Relaxed structures: In0.5625Al0.125Ga0.3125As/AlAs0.5Sb0.5 on InP(001)

Each layer is strained to the substrate's lattice, and an alloy is one quasirandom cell.

A superlattice of the two layers (Al26As38Ga9In13Sb10), relaxed in r2SCAN:
96
Lattice="8.3226 0 0 0 8.3226 0 0 0 35.5127" pbc="T T T"
Ga 4.149 4.104 0.617
Ga 0.014 4.171 0.565
Ga 4.168 0.051 0.675
In 8.314 8.309 0.653
As 6.252 4.149 1.946
As 2.073 4.231 2
As 6.138 0.018 2.117
As 2.182 8.237 2.131
Ga 2.124 6.197 3.54
In 2.097 2.111 3.571
In 6.216 2.135 3.633
In 6.205 6.192 3.601
As 0.126 6.235 4.997
As 0.023 2.08 5.132
As 4.037 6.123 5.119
As 4.126 2.191 5.217
Al 4.102 4.176 6.644
In 4.1 8.299 6.642
In 0.073 4.191 6.652
In 0.077 8.288 6.65
As 6.137 4.183 8.01
As 6.248 8.312 8.132
As 2.202 4.173 8.229
As 2.091 0 8.35
In 6.205 2.126 9.648
Ga 2.119 2.127 9.669
Al 2.116 6.208 9.662
In 6.202 6.206 9.657
As 0.106 2.197 11.087
As 0.1 6.125 11.06
As 4.052 2.088 11.208
As 4.055 6.237 11.178
In 0.065 8.307 12.523
Ga 0.058 4.179 12.559
Ga 4.11 4.184 12.579
Ga 4.089 8.302 12.565
As 6.247 4.167 13.863
As 6.149 8.32 13.889
As 2.083 4.254 14.035
As 2.167 8.227 14.108
In 6.207 2.078 15.456
In 6.228 6.248 15.474
In 2.109 2.1 15.551
Ga 2.097 6.222 15.56
As 4.099 6.241 17.042
As 0.067 6.255 17.005
As 4.193 2.079 17.137
As 8.287 2.063 17.051
Al 0.003 0.004 18.416
Al 4.244 4.182 18.424
Al 8.249 4.154 18.354
Al 4.156 8.303 18.461
As 2.059 0.017 19.837
As 6.271 4.165 19.836
As 6.26 8.312 19.811
Sb 2.06 4.152 19.903
Al 6.254 2.064 21.228
Al 6.324 6.249 21.199
Al 1.976 6.375 21.319
Al 2.073 1.956 21.373
As 4.207 2.025 22.685
As 8.279 2.041 22.692
As 8.272 6.286 22.718
Sb 4.189 6.272 22.763
Al 8.308 4.155 24.032
Al 8.216 0.013 24.147
Al 4.165 4.013 24.149
Al 4.283 0.126 24.268
Sb 2.048 0.042 25.703
As 6.291 0.055 25.693
Sb 2.036 4.11 25.701
Sb 6.277 4.129 25.711
Al 6.25 6.378 27.13
Al 6.355 1.966 27.254
Al 2.08 6.24 27.255
Al 1.944 2.071 27.379
Sb 4.192 2.034 28.791
As 8.266 2.03 28.818
Sb 4.21 6.296 28.805
Sb 8.279 6.273 28.812
Al 8.195 4.037 30.247
Al 4.309 4.155 30.329
Al 8.309 0.107 30.376
Al 4.164 0.016 30.488
Sb 2.069 4.128 31.727
As 6.277 0.044 31.833
As 2.037 0.054 31.813
As 6.275 4.109 31.805
Al 6.35 6.23 33.123
Al 1.958 6.326 33.184
Al 2.091 2.019 33.325
Al 6.235 2.084 33.288
As 8.299 6.176 34.613
Sb 4.171 6.261 34.626
As 0.002 2.146 34.651
As 4.16 2.056 34.72
